Relaxed structures: amorphous SiO2/HfO2 with an oxide layer of 75% Tl and 25% Sn

Each slab has the added oxide between SiO2 below and HfO2 above. Learned potentials melted, quenched and relaxed it. DFT then relaxed only its middle, for up to 12 steps.

A slab (Hf24O103Si24Sn2Tl6), relaxed in r2SCAN:
159
Lattice="10.5 0 0 0 10.5 0 0 0 29" pbc="T T F"
O 3.55 8.438 5.122
O 6.117 7.909 5.184
O 0.806 8.001 5.317
O 8.722 7.001 5.355
O 2.307 5.9 5.564
Si 2.321 7.546 5.745
O 5.354 0.035 5.782
O 6.654 5.325 5.825
Si 4.986 8.916 5.809
Si 7.18 6.887 5.915
O 6.625 2.439 6.186
Si 10.06 7.42 6.221
Si 6.469 0.862 6.707
O 7.717 10.283 6.65
O 0.992 3.598 6.758
Si 6.401 3.985 6.767
Si 1.484 5.181 6.812
O 0.138 6.085 6.982
O 4.889 4.062 7.337
O 9.618 8.591 7.273
O 7.299 7.582 7.4
O 2.421 7.739 7.359
O 4.834 8.659 7.415
Si 8.091 9.01 7.638
O 7.447 4.266 7.967
O 2.571 5.163 8.038
Si 1.266 2.675 8.092
O 0.709 1.144 8.205
Si 3.432 8.661 8.21
O 2.777 10.134 8.202
O 6.251 1.048 8.331
O 2.889 2.609 8.284
Si 3.678 4.028 8.404
Si 1.492 0.02 9.065
O 7.681 9.47 9.133
O 0.682 9.157 9.336
O 0.732 3.466 9.408
Si 7.249 4.581 9.546
Si 6.794 0.252 9.671
O 3.684 8.08 9.662
O 4.026 4.324 9.947
O 6.178 5.765 10.008
O 6.579 3.256 10.208
O 8.678 4.907 10.173
O 10.129 7.003 10.357
O 1.965 0.538 10.514
O 7.898 1.032 10.568
O 5.592 10.3 10.647
Si 0.446 8.329 10.698
Si 4.892 5.275 10.924
Si 0.654 3.373 11.015
Si 9.56 5.758 11.249
Si 3.438 7.931 11.244
O 9.995 2.299 11.328
O 1.825 7.989 11.495
O 0.333 4.811 11.644
O 4.029 6.451 11.595
O 10.023 9.3 11.61
Si 8.595 1.735 11.83
O 1.958 2.77 11.791
Si 6.244 3.034 11.8
Tl 7.233 8.074 11.949
Si 2.126 1.162 11.987
O 5.506 1.704 12.145
O 4.202 8.983 12.142
Si 4.953 0.067 12.225
O 5.435 4.395 12.198
O 7.726 2.939 12.499
O 8.768 6.245 12.527
O 3.47 0.723 12.703
O 0.993 0.574 12.996
O 8.875 0.651 13.017
Si 10.166 10.155 12.965
O 5.879 10.142 13.536
O 10.173 9.171 14.202
Tl 8.748 5.913 14.893
O 7.654 8.242 15.093
Tl 1.923 9.174 15.346
Sn 6.035 9.397 15.351
Tl 3.19 1.85 15.522
Tl 8.556 2.219 15.572
Tl 3.377 6.099 15.614
Hf 9.172 9.294 15.976
O 4.754 0.133 16.33
O 7.439 0.126 16.291
O 0.029 0.363 16.288
O 5.115 7.79 16.281
O 10.452 7.697 16.358
O 4.373 5.549 17.941
Hf 5.766 0.662 17.989
O 4.432 2.378 17.952
O 6.94 2.389 18.033
O 1.658 5.687 18.043
O 9.322 9.371 18.021
O 1.655 2.249 18.092
O 9.642 2.327 18.07
O 6.899 5.64 18.07
O 9.655 5.569 18.088
Hf 5.657 7.288 18.158
O 1.508 9.19 18.153
Hf 0.244 0.519 18.291
Sn 0.314 7.358 18.283
O 6.481 9.173 18.253
Hf 5.597 3.974 18.528
Hf 0.31 3.953 18.559
O 4.105 0.267 19.267
O 4.061 7.622 19.368
Hf 3.039 2.155 19.523
Hf 8.26 2.215 19.631
Hf 2.995 5.721 19.555
Hf 8.262 5.729 19.613
Hf 8.068 9.249 19.604
O 9.348 7.514 19.708
Hf 2.833 9.243 19.652
O 9.365 0.49 19.846
O 4.132 3.959 19.915
O 6.835 0.564 19.984
O 9.4 3.958 19.997
O 6.852 7.392 20.04
O 1.649 0.508 20.058
O 1.642 3.994 20.065
O 6.863 3.978 20.1
O 1.605 7.395 20.055
O 2.759 2.229 21.728
O 8.008 2.226 21.727
O 2.759 5.718 21.727
O 8.008 5.723 21.726
O 2.762 9.219 21.722
O 8.014 9.221 21.726
O 0.229 2.222 21.918
O 5.479 2.223 21.921
O 0.23 5.721 21.918
O 5.48 5.721 21.923
O 0.234 9.222 21.925
O 5.485 9.22 21.915
Hf 1.345 0.473 22.207
Hf 6.597 0.473 22.203
Hf 1.349 3.972 22.209
Hf 6.598 3.972 22.209
Hf 1.349 7.47 22.205
Hf 6.6 7.471 22.209
Hf 4.011 2.222 23.314
Hf 9.26 2.222 23.312
Hf 4.011 5.72 23.315
Hf 9.262 5.721 23.312
Hf 4.014 9.219 23.307
Hf 9.261 9.22 23.314
O 2.714 0.474 23.678
O 5.155 0.469 23.728
O 7.962 0.475 23.68
O 10.405 0.473 23.736
O 2.715 3.979 23.688
O 5.159 3.968 23.739
O 7.966 3.979 23.685
O 10.409 3.969 23.735
O 2.718 7.472 23.677
O 5.16 7.473 23.735
O 7.968 7.473 23.684
O 10.411 7.469 23.735

A slab (Hf24O103Si24Sn2Tl6), relaxed in r2SCAN:
159
Lattice="10.5 0 0 0 10.5 0 0 0 29" pbc="T T F"
O 10.174 3.996 5.138
O 0.719 6.55 5.206
O 10.313 9.225 5.299
O 7.575 3.194 5.44
O 9.475 1.37 5.529
O 2.319 4.42 5.516
O 6.128 1.006 5.616
Si 9.132 2.937 5.846
O 4.923 3.544 5.791
Si 0.816 5 5.77
Si 0.765 8.012 5.91
O 2.261 8.677 5.97
Si 6.217 2.586 6.117
O 4.152 6.164 6.059
Si 10.264 0.127 6.183
O 5.412 8.695 6.193
Si 3.755 4.588 6.289
O 3.888 0.28 6.369
O 1.303 0.606 6.399
Si 5.433 10.312 6.51
Si 2.505 10.096 6.772
Si 4.936 7.294 6.935
O 0.504 5.069 7.368
O 6.242 6.45 7.382
O 9.269 3.171 7.451
O 0.287 7.834 7.454
O 9.679 10.195 7.646
O 6.409 2.52 7.742
O 8.171 8.088 7.803
O 3.454 4.271 7.853
O 6.099 10.469 7.993
Si 9.75 4.507 8.236
O 4.032 7.667 8.239
Si 9.619 8.668 8.204
O 8.523 5.543 8.362
Si 7.463 6.754 8.375
O 2.544 9.824 8.364
Si 6.594 1.3 8.803
Si 3.438 8.847 9.246
Si 3.548 3.735 9.344
O 3.355 2.112 9.444
O 8.009 1.078 9.584
O 10.168 4.018 9.726
O 6.679 6.952 9.766
O 9.619 8.444 9.818
O 5.69 1.674 10.04
O 4.358 9.997 9.963
O 4.93 4.253 10.078
O 2.372 4.485 10.141
Si 4.233 1.064 10.321
O 2.599 8.285 10.498
O 1.072 1.819 10.856
Si 0.097 3.039 10.98
Si 8.362 1.072 11.193
Si 6.329 7.182 11.31
Si 9.181 8.614 11.407
O 9.148 2.45 11.587
O 9.204 10.247 11.584
Si 5.204 4.399 11.669
Si 2.278 4.776 11.726
O 4.834 7.763 11.656
O 7.59 8.088 11.795
O 4.252 1.212 11.948
Si 3.186 7.726 11.908
O 6.158 5.689 11.984
O 2.37 6.34 12.011
O 7.035 0.868 12.136
O 0.824 4.121 12.121
O 6.045 3.227 12.364
O 3.72 4.285 12.386
O 10.152 7.882 12.409
Si 5.707 1.66 12.612
Tl 1.292 0.541 12.868
O 2.871 8.408 13.34
Tl 9.545 5.878 13.454
O 5.53 1.437 14.182
O 1.907 5.586 14.664
O 2.539 2.148 14.909
Tl 6.168 9.339 14.907
Hf 2.204 7.436 15.021
Tl 5.598 5.502 15.091
Tl 8.149 2.749 15.315
Hf 4.413 2.049 15.733
Sn 1.782 3.829 15.679
O 10.328 4.108 15.985
O 3.766 4.062 16.11
O 3.885 7.438 16.056
O 0.568 7.839 16.082
O 4.876 0.183 16.379
O 5.945 3.185 16.566
Tl 10.431 0.482 16.851
O 1.431 2.96 17.556
O 8.553 8.933 17.625
Hf 9.907 7.4 17.651
O 8.874 2.395 17.825
O 8.664 5.652 17.763
O 3.892 2.062 17.975
O 3.314 5.613 18.002
O 3.13 9.226 17.977
Hf 10.137 4.012 18.068
Hf 4.759 4.074 18.058
Hf 4.265 7.415 18.053
O 0.652 5.828 18.214
O 5.808 6.003 18.23
Sn 4.663 0.108 18.331
O 5.702 8.774 18.684
O 6.457 0.677 18.944
O 1.053 0.606 19.126
O 0.419 8.238 19.104
Hf 2.202 2.229 19.335
O 6.335 3.715 19.304
Hf 7.616 9.309 19.319
Hf 7.711 2.172 19.417
Hf 7.465 5.559 19.367
Hf 2.079 5.496 19.542
Hf 1.902 9.362 19.55
O 0.914 3.795 19.779
O 3.516 3.934 19.882
O 8.786 4.021 19.904
O 3.192 7.399 19.887
O 8.31 7.4 19.87
O 3.513 0.444 19.982
O 8.717 0.412 19.974
O 2.259 2.197 21.581
O 7.51 2.199 21.586
O 2.251 5.683 21.584
O 7.501 5.683 21.586
O 2.258 9.187 21.583
O 7.51 9.187 21.584
O 4.784 2.192 21.778
O 10.034 2.189 21.776
O 4.777 5.691 21.785
O 10.027 5.685 21.78
O 4.78 9.188 21.779
O 10.034 9.183 21.772
Hf 3.669 0.441 22.067
Hf 8.92 0.436 22.066
Hf 3.663 3.939 22.071
Hf 8.91 3.936 22.071
Hf 3.663 7.438 22.071
Hf 8.915 7.434 22.068
Hf 1.001 2.188 23.163
Hf 6.252 2.191 23.168
Hf 0.996 5.683 23.168
Hf 6.247 5.689 23.171
Hf 1 9.184 23.163
Hf 6.25 9.188 23.165
O 2.292 0.44 23.532
O 7.543 0.44 23.532
O 2.287 3.937 23.542
O 7.537 3.939 23.547
O 2.288 7.436 23.538
O 7.54 7.436 23.537
O 5.103 0.44 23.594
O 10.353 0.434 23.591
O 5.096 3.939 23.6
O 10.346 3.935 23.597
O 5.099 7.443 23.601
O 10.349 7.437 23.596

A slab (Hf24O103Si24Sn2Tl6), relaxed in r2SCAN:
159
Lattice="10.5 0 0 0 10.5 0 0 0 29" pbc="T T F"
O 3.506 0.895 5.054
O 6.03 0.002 5.182
O 0.724 1.404 5.205
O 8.492 1.073 5.282
O 3.828 8.836 5.494
Si 4.524 10.298 5.718
Si 2.151 1.126 5.937
Si 7.138 0.727 6.127
Si 9.848 1.529 6.062
O 7.426 4.479 6.111
O 1.508 7.546 6.055
O 4.62 3.964 6.167
O 1.972 4.996 6.264
O 9.909 5.659 6.345
O 9.697 3.078 6.468
Si 2.565 8.672 6.538
O 6.497 2.115 6.698
Si 0.924 6.165 6.729
O 1.912 10.171 6.659
O 2.488 2.455 6.833
Si 6.124 3.7 6.77
Si 3.104 3.962 6.834
Si 8.919 4.444 6.817
O 7.571 10.186 7.311
O 4.598 0.019 7.356
O 9.974 0.565 7.375
O 3.237 8.404 8.012
Si 8.942 10.105 8.193
O 6.092 4.233 8.313
O 3.309 4.565 8.299
O 0.801 6.593 8.298
O 8.658 4.427 8.435
O 9.435 8.549 8.428
Si 4.135 9.627 8.64
Si 10.431 7.537 9.206
Si 7.313 4.568 9.33
O 5.43 9.116 9.468
O 8.724 0.255 9.651
O 3.196 10.314 9.826
Si 3.016 4.187 9.863
O 6.948 6.031 9.949
O 3.441 2.588 10.006
O 0.933 8.431 10.098
O 9.613 6.565 10.187
Tl 0.68 2.282 10.283
O 1.481 4.412 10.251
O 7.665 3.644 10.641
O 4.043 4.745 11.063
Si 5.675 9.052 11.066
Si 8.537 10.382 11.205
O 7.168 9.544 11.361
Si 6.701 6.481 11.486
Si 3.138 10.412 11.47
O 5.521 7.535 11.617
Si 0.668 8.709 11.657
Si 9.492 6.489 11.781
O 9.83 9.608 11.793
Sn 4.182 2.892 11.887
O 4.59 9.841 11.95
O 5.902 1.955 11.99
O 8.06 7.191 12.1
O 8.39 1.143 12.159
O 2.921 1.304 12.234
Si 7.845 4.157 12.184
O 2.005 9.423 12.176
O 9.286 4.96 12.295
O 6.581 5.17 12.424
O 0.244 7.311 12.431
Si 7.106 1.684 13.036
O 7.776 3.143 13.419
O 4.125 3.251 13.853
Tl 1.061 4.575 14.095
O 6.756 0.775 14.281
Tl 7.681 9.041 14.464
Tl 4.443 0.707 14.953
O 4.267 5.554 15.187
O 1.732 6.869 15.205
Tl 0.915 0.089 15.267
Si 4.186 3.944 15.31
Tl 7.546 5.826 15.377
O 9.922 5.813 15.698
Hf 3.717 7.401 15.703
Si 0.335 7.084 16.011
O 5.518 8.364 16.02
O 9.941 8.488 15.985
O 2.785 3.441 16.055
O 5.47 3.35 16.15
O 2.625 9.065 16.184
O 3.697 7.096 17.625
O 0.746 7.358 17.668
O 0.567 2.274 17.823
O 7.765 7.513 17.753
O 7.711 10.028 17.807
O 7.839 2.318 17.875
O 7.773 4.83 17.881
Hf 6.074 8.74 17.911
Sn 2.305 3.569 17.989
Hf 6.123 3.582 18.026
O 0.67 4.762 17.965
O 0.687 9.976 17.979
Hf 9.417 8.742 18.064
O 4.258 9.804 18.094
O 4.184 4.437 18.169
Hf 2.413 8.782 18.171
Hf 9.466 3.476 18.347
O 2.702 1.938 19.091
O 5.75 1.978 19.185
O 5.809 7.267 19.317
Hf 0.702 0.908 19.38
Hf 7.713 0.878 19.361
Hf 4.114 6.041 19.404
Hf 0.717 6.156 19.444
Hf 7.678 6.207 19.378
Hf 4.251 0.688 19.511
O 9.494 7.336 19.561
O 2.406 7.315 19.698
O 9.47 2.067 19.781
O 6.041 4.793 19.849
O 9.408 10.06 19.792
O 2.369 4.742 19.887
O 9.425 4.81 19.898
O 6.071 10.035 19.89
O 2.408 10.073 19.907
O 0.705 0.697 21.541
O 4.2 0.695 21.545
O 7.703 0.696 21.547
O 0.706 5.946 21.537
O 4.191 5.947 21.538
O 7.696 5.946 21.533
O 0.705 3.42 21.74
O 4.203 3.419 21.738
O 7.707 3.421 21.735
O 0.699 8.671 21.733
O 4.199 8.671 21.739
O 7.7 8.67 21.73
Hf 2.453 4.537 22.026
Hf 5.953 4.536 22.019
Hf 9.456 4.535 22.022
Hf 2.449 9.788 22.026
Hf 5.95 9.788 22.029
Hf 9.451 9.788 22.025
Hf 0.705 1.949 23.129
Hf 4.204 1.95 23.129
Hf 7.706 1.953 23.129
Hf 0.699 7.202 23.123
Hf 4.196 7.198 23.123
Hf 7.698 7.2 23.118
O 2.452 0.657 23.501
O 5.953 0.658 23.502
O 9.458 0.657 23.499
O 5.957 3.1 23.549
O 2.45 5.908 23.5
O 5.946 5.907 23.488
O 9.45 5.91 23.489
O 9.446 8.35 23.55
O 2.456 3.099 23.556
O 9.454 3.1 23.556
O 5.951 8.347 23.551
O 2.445 8.35 23.552

A slab (Hf24O103Si24Sn2Tl6), relaxed in r2SCAN:
159
Lattice="10.5 0 0 0 10.5 0 0 0 29" pbc="T T F"
O 3.889 1.062 5.242
O 4.682 3.587 5.158
O 5.248 6.187 5.235
O 7.399 4.626 5.27
O 4.439 8.883 5.332
O 2.062 2.992 5.595
O 0.279 1.008 5.674
Si 5.783 4.693 5.653
O 9.86 3.636 5.846
Si 3.622 2.554 5.881
O 8.658 9.953 5.931
O 9.553 6.292 6.004
Si 5.192 7.603 6.03
Si 4.602 10.347 6.039
O 6.201 0.14 6.207
Si 0.587 2.57 6.167
Si 8.778 4.847 6.17
O 6.732 8.081 6.307
O 0.325 8.695 6.441
Si 10.162 10.208 6.472
Si 7.301 9.563 6.709
Si 10.303 7.266 7.095
O 5.727 4.439 7.246
O 4.367 7.405 7.4
O 3.867 2.398 7.5
O 4.069 10.345 7.584
O 8.222 4.952 7.717
O 1.017 6.368 7.711
O 0.714 2.523 7.782
O 10.142 0.188 8.026
O 9.318 7.638 8.339
O 7.586 9.566 8.312
Si 6.739 4.906 8.403
Si 4.22 1.172 8.526
Si 10.347 1.604 8.793
Si 4.479 6.776 8.874
O 8.907 2.294 9.016
O 5.97 6.168 9.046
O 5.686 1.455 9.143
O 3.217 5.782 9.106
Si 1.595 6.018 9.206
Si 8.51 8.64 9.332
O 6.843 3.868 9.618
O 3.229 0.942 9.789
O 0.909 4.692 9.899
O 4.434 7.982 9.955
O 0.636 1.497 10.168
Si 8.095 3.046 10.187
O 1.311 7.24 10.225
O 9.45 9.572 10.291
O 7.752 7.689 10.434
Si 6.079 1.119 10.687
O 6.114 10.001 10.741
O 9.025 4.09 10.969
O 7.446 1.861 11.108
Si 4.997 8.873 11.162
Si 0.059 4.489 11.293
Si 3.487 0.753 11.389
O 4.863 1.583 11.685
Si 0.741 1.632 11.759
O 3.749 9.703 11.777
Si 1.204 7.153 11.875
Si 9.723 9.541 11.908
O 0.205 5.841 12.145
Si 7.453 7.777 12.053
O 2.236 1.255 12.249
O 0.561 3.188 12.167
O 5.822 7.974 12.226
O 0.391 8.507 12.303
O 10.177 0.558 12.356
O 2.576 6.988 12.619
O 8.305 9.085 12.569
Tl 4.334 5.52 12.656
O 7.809 6.47 12.892
Tl 8.143 1.207 14.215
O 8.304 4.149 14.827
Sn 7.822 6.062 14.843
O 9.701 9.851 15.046
Tl 1.607 9.294 15.388
O 5.849 2.371 15.535
Tl 3.918 3.749 15.503
Tl 0.186 3.99 15.465
O 6.995 7.891 15.552
Tl 5.177 0.064 15.685
O 6.213 5.335 15.914
O 9.393 6.707 15.899
Hf 8.853 8.721 16.304
Hf 7.167 3.431 16.483
O 8.74 2.183 16.645
O 3.78 7.418 16.558
Hf 5.66 7.011 17.045
O 0.113 8.226 17.497
O 3.787 2.903 17.677
O 8.315 4.899 17.739
O 8.35 10.157 17.702
O 3.957 0.075 17.801
O 0.945 0.162 17.917
O 0.895 2.641 17.853
O 0.948 5.492 17.912
O 4.479 5.472 17.966
Hf 9.715 1.321 18.134
Hf 2.73 6.507 18.071
O 7.787 7.591 18.052
Hf 9.573 6.501 18.209
Sn 2.565 1.443 18.366
O 6.428 3.086 18.451
O 5.394 7.986 18.767
O 2.531 8.105 19.185
Hf 4.438 3.977 19.33
Hf 0.901 3.958 19.439
Hf 7.898 9.147 19.43
Hf 0.764 9.176 19.369
Hf 4.354 9.469 19.438
O 9.48 2.748 19.512
Hf 7.835 4.05 19.5
O 2.688 5.289 19.817
O 9.643 7.94 19.763
O 9.576 0.005 19.869
O 2.6 2.798 19.882
O 9.672 5.273 19.916
O 6.184 10.305 19.913
O 2.526 0.03 19.968
O 6.137 5.098 20.011
O 0.869 4.065 21.575
O 4.368 4.064 21.574
O 7.863 4.066 21.577
O 0.879 9.315 21.571
O 4.38 9.314 21.576
O 7.874 9.316 21.572
O 0.872 1.344 21.765
O 4.373 1.343 21.772
O 7.872 1.347 21.769
O 0.873 6.593 21.769
O 4.375 6.594 21.771
O 7.874 6.594 21.77
Hf 2.622 0.23 22.055
Hf 6.123 0.23 22.058
Hf 9.622 0.231 22.051
Hf 2.623 5.48 22.056
Hf 6.122 5.479 22.059
Hf 9.622 5.48 22.058
Hf 0.869 2.815 23.158
Hf 4.369 2.818 23.16
Hf 7.869 2.816 23.162
Hf 0.876 8.068 23.157
Hf 4.377 8.067 23.161
Hf 7.876 8.067 23.159
O 2.618 4.115 23.532
O 6.112 4.112 23.535
O 9.614 4.112 23.532
O 2.627 9.366 23.532
O 6.128 9.363 23.534
O 9.625 9.363 23.524
O 2.617 1.672 23.581
O 6.121 1.669 23.586
O 9.621 1.669 23.582
O 2.624 6.924 23.581
O 6.127 6.92 23.586
O 9.626 6.921 23.585

A slab (Hf24O103Si24Sn2Tl6), relaxed in r2SCAN:
159
Lattice="10.5 0 0 0 10.5 0 0 0 29" pbc="T T F"
O 6.951 3.549 5.227
O 6.337 0.711 5.296
O 4.456 2.57 5.597
O 8.089 6.135 5.552
O 9.718 8.455 5.609
Si 6.037 2.273 5.738
O 7.079 8.586 5.779
O 1.895 8.942 5.761
O 0.237 0.528 5.904
Si 8.378 7.651 6.144
O 2.039 2.406 6.234
Si 7.242 4.876 6.199
Si 0.393 9.435 6.203
Si 6.135 9.835 6.218
O 3.613 6.975 6.288
O 4.548 9.423 6.268
O 5.799 5.492 6.593
Si 3.227 8.515 6.616
O 9.952 2.892 6.725
Si 0.662 1.818 6.81
Si 3.451 2.865 6.853
O 3.433 4.455 7.135
Si 4.321 5.8 7.159
O 6.229 2.314 7.336
O 8.01 4.345 7.544
O 8.595 7.397 7.732
O 6.647 10.227 7.715
O 0.296 9.447 7.816
Si 8.977 3.139 8.007
O 2.76 8.645 8.19
Si 6.831 1.205 8.336
O 3.767 2.085 8.27
O 0.946 1.65 8.42
O 8.358 1.677 8.438
O 4.397 6.359 8.655
Si 1.286 8.733 8.877
O 0.512 7.299 9.054
Si 9.338 7.2 9.205
O 9.948 3.436 9.38
O 5.893 1.171 9.635
Si 0.844 2.513 9.734
O 8.976 5.698 9.675
Si 4.393 1.835 9.764
O 2.037 3.535 9.987
Si 4.272 6.555 10.236
O 1.386 9.523 10.276
O 3.32 0.804 10.39
O 8.736 8.088 10.443
Si 9.467 4.597 10.731
O 2.938 5.811 10.744
O 5.674 5.936 10.731
O 4.75 3.074 10.75
O 0.763 1.481 10.947
O 4.127 8.032 10.917
Si 1.931 0.321 11.072
Si 2.01 4.621 11.237
O 0.426 4.976 11.281
O 8.536 3.729 11.597
Tl 8.435 0.908 11.786
Si 8.691 7.685 12.087
Si 5.365 2.886 12.294
Si 6.13 5.923 12.277
O 7.707 6.335 12.317
O 2.188 0.15 12.641
O 10.187 7.404 12.551
Si 4.102 8.158 12.573
O 6.66 2.084 12.682
O 2.436 4.082 12.677
O 5.619 4.461 12.839
O 4.15 1.954 12.942
O 7.987 8.801 13.034
O 4.536 9.677 12.996
O 5.273 7.089 13.064
O 2.701 7.745 13.235
Si 3.619 0.48 13.413
O 10.381 2.358 14
Sn 1.22 3.703 14.219
Tl 8.242 3.668 14.171
Hf 0.955 7.272 14.216
O 0.366 5.433 14.385
O 3.384 0.639 14.98
O 10.167 8.498 15.1
Hf 8.243 8.727 15.054
Tl 4.375 5.845 15.53
Tl 0.466 0.583 15.641
Tl 4.84 2.539 15.629
O 2.339 3.512 15.823
O 7.639 10.379 15.898
O 2.139 7.04 15.953
O 7.577 7.247 16.105
Tl 3.333 9.434 16.589
O 0.557 2.082 17.693
O 5.943 1.674 17.836
Hf 1.869 3.574 17.804
O 0.643 5.263 17.815
O 5.979 8.758 17.844
O 8.438 5.042 17.904
O 6.003 5.306 17.909
O 0.932 8.582 17.914
Sn 7.2 10.49 17.853
Hf 1.914 6.851 17.957
O 3.237 5.162 18.054
Hf 7.388 6.961 18.068
O 8.402 1.583 18.323
O 8.535 9.078 18.292
Hf 7.352 3.436 18.457
O 3.374 2.697 18.721
O 3.582 7.279 19.18
O 3.659 10.39 19.284
Hf 10.116 1.853 19.409
Hf 9.892 5.225 19.427
Hf 4.709 5.431 19.375
Hf 10.171 8.665 19.382
Hf 4.704 1.554 19.473
O 8.845 6.96 19.49
Hf 4.821 8.815 19.487
O 0.351 0.036 19.905
O 0.846 3.539 19.862
O 5.893 3.534 19.878
O 8.748 3.504 19.859
O 0.842 6.888 19.902
O 6.065 6.992 19.886
O 6.236 10.476 19.9
O 4.885 1.751 21.565
O 10.136 1.75 21.559
O 4.886 5.25 21.566
O 10.136 5.251 21.56
O 4.887 8.749 21.565
O 10.137 8.75 21.561
O 2.164 1.745 21.761
O 7.412 1.746 21.761
O 2.164 5.246 21.759
O 7.413 5.246 21.76
O 2.165 8.746 21.757
O 7.414 8.745 21.761
Hf 1.051 3.495 22.044
Hf 6.3 3.496 22.049
Hf 1.051 6.995 22.043
Hf 6.3 6.995 22.049
Hf 1.052 10.495 22.044
Hf 6.301 10.494 22.05
Hf 8.889 1.745 23.145
Hf 3.636 5.245 23.149
Hf 8.888 5.245 23.146
Hf 3.636 8.744 23.148
Hf 8.889 8.744 23.147
Hf 3.637 1.744 23.15
O 10.184 -0.001 23.517
O 4.932 3.497 23.523
O 10.184 3.497 23.516
O 4.932 6.998 23.523
O 10.184 6.998 23.518
O 4.932 10.497 23.522
O 2.491 3.496 23.571
O 7.743 3.496 23.571
O 2.491 6.995 23.571
O 7.743 6.995 23.574
O 2.492 10.495 23.572
O 7.744 10.495 23.573

A slab (Hf24O103Si24Sn2Tl6), relaxed in r2SCAN:
159
Lattice="10.5 0 0 0 10.5 0 0 0 29" pbc="T T F"
O 7.549 8.555 5.072
O 10.416 8.448 5.208
O 9.002 6.321 5.253
O 5.518 10.246 5.416
O 6.22 2.295 5.603
Si 8.935 7.883 5.613
O 3.552 1.296 5.713
O 8.865 1.651 5.796
O 2.268 9.375 5.825
O 0.997 1.225 5.942
O 2.024 6.709 5.865
O 0.493 4.634 6.011
Si 5.123 1.172 6.093
O 8.237 4.099 6.063
Si 1.264 8.144 6.112
Si 6.49 9.203 6.151
Si 2.34 0.419 6.347
Si 7.66 2.62 6.315
Si 9.44 5.14 6.281
Si 1.809 5.321 6.732
Si 10.136 1.412 6.766
O 3.163 4.462 7.034
O 5.609 8.139 7.006
O 8.773 8.165 7.221
O 7.305 10.165 7.199
O 9.89 0.076 7.645
O 5.156 1.197 7.731
O 0.75 8.021 7.661
O 10.246 2.674 7.795
O 9.471 5.821 7.759
O 7.465 2.416 7.919
Si 8.641 9.618 7.923
O 2.434 0.303 7.957
O 1.423 5.681 8.285
O 5.323 3.706 8.431
Si 4.047 4.688 8.426
O 4.529 6.225 8.437
Si 0.167 6.698 8.457
Si 5.025 7.752 8.482
Si 6.013 2.256 8.628
O 3.753 8.69 8.898
Si 2.883 9.971 9.233
Si 10.26 2.505 9.515
O 8.329 9.521 9.493
O 6.197 7.918 9.586
O 3.318 4.368 9.792
O 10.236 7.183 9.924
O 0.847 3.58 9.97
O 0.276 1.063 10.088
O 6.054 1.765 10.132
O 1.636 9.38 10.052
O 3.565 0.61 10.165
O 8.918 2.768 10.428
Si 7.241 8.777 10.46
Si 2.146 4.006 10.801
Si 0.805 10.359 11.03
O 6.419 9.883 11.304
O 8.144 7.822 11.409
Si 9.78 7.821 11.354
Si 6.115 0.954 11.525
Si 3.227 1.227 11.62
O 10.181 9.395 11.649
O 2.757 2.769 11.676
O 1.808 5.281 11.681
Si 8.619 2.651 12.058
O 1.907 0.394 12.156
O 7.314 1.666 12.316
O 4.691 1.109 12.35
O 10.442 6.971 12.525
O 8.284 4.068 12.815
O 9.819 2.104 13.002
Si 1.123 5.947 12.995
O 2.326 6.759 13.712
Tl 5.905 3.884 13.91
O 0.487 4.835 13.924
Sn 9.489 3.62 14.479
Tl 0.285 0.16 14.883
Tl 2.808 2.559 14.872
Hf 3.337 6.783 15.387
O 7.76 3.023 15.546
O 4.541 8.411 15.508
O 0.453 2.725 15.585
O 2.601 0.437 15.934
O 4.845 5.522 15.853
Tl 6.999 7.23 15.888
Tl 7.001 0.259 16.205
O 9.366 4.892 16.198
O 2.371 5.161 16.249
O 2.248 7.981 16.683
Hf 3.618 9.596 16.799
Sn 0.665 4.272 16.95
Hf 7.852 3.849 17.386
Hf 3.998 4.548 17.535
O 5.625 3.291 17.636
O 2.239 3.266 17.872
O 7.082 5.689 17.906
O 8.003 9.528 17.945
O 5.178 10.247 17.924
O 9.864 3.175 18.12
O 0.698 5.993 18.191
O 3.884 6.324 18.442
Tl 0.379 10.379 18.428
Hf 2.25 7.326 18.599
O 3.055 9.169 18.883
O 7.593 2.632 19.012
Hf 5.63 2.701 19.649
O 3.993 3.941 19.551
O 3.825 1.355 19.832
Hf 2.345 2.838 19.829
Hf 7.088 6.198 19.786
Hf 7.936 9.539 19.808
Hf 4.638 10.026 19.831
Hf 10.232 6.143 19.95
O 8.729 7.533 19.865
O 9.005 0.686 20.025
Hf 9.423 2.622 19.996
O 8.727 4.839 19.957
O 0.924 1.465 20.223
O 6.219 8.19 20.249
O 6.302 0.688 20.34
O 1.134 7.647 20.287
O 0.946 4.328 20.39
O 6.263 4.485 20.447
O 4.893 2.712 22.021
O 10.145 2.716 22.011
O 4.894 6.209 22.02
O 10.145 6.208 22.01
O 4.898 9.709 22.018
O 10.148 9.708 22.01
O 2.173 2.704 22.212
O 7.42 2.708 22.215
O 2.173 6.204 22.215
O 7.422 6.207 22.216
O 2.175 9.705 22.209
O 7.423 9.707 22.211
Hf 1.063 0.953 22.494
Hf 6.31 0.956 22.504
Hf 1.059 4.454 22.497
Hf 6.308 4.458 22.506
Hf 1.062 7.953 22.495
Hf 6.311 7.957 22.504
Hf 3.643 2.703 23.605
Hf 8.897 2.707 23.598
Hf 3.645 6.203 23.605
Hf 8.899 6.205 23.599
Hf 3.645 9.703 23.602
Hf 8.899 9.706 23.596
O 2.498 0.952 24.026
O 4.941 0.957 23.976
O 7.753 0.956 24.026
O 10.193 0.959 23.964
O 2.497 4.452 24.027
O 4.938 4.458 23.979
O 7.751 4.457 24.029
O 10.191 4.459 23.971
O 2.498 7.955 24.026
O 4.94 7.956 23.975
O 7.752 7.958 24.027
O 10.193 7.956 23.967
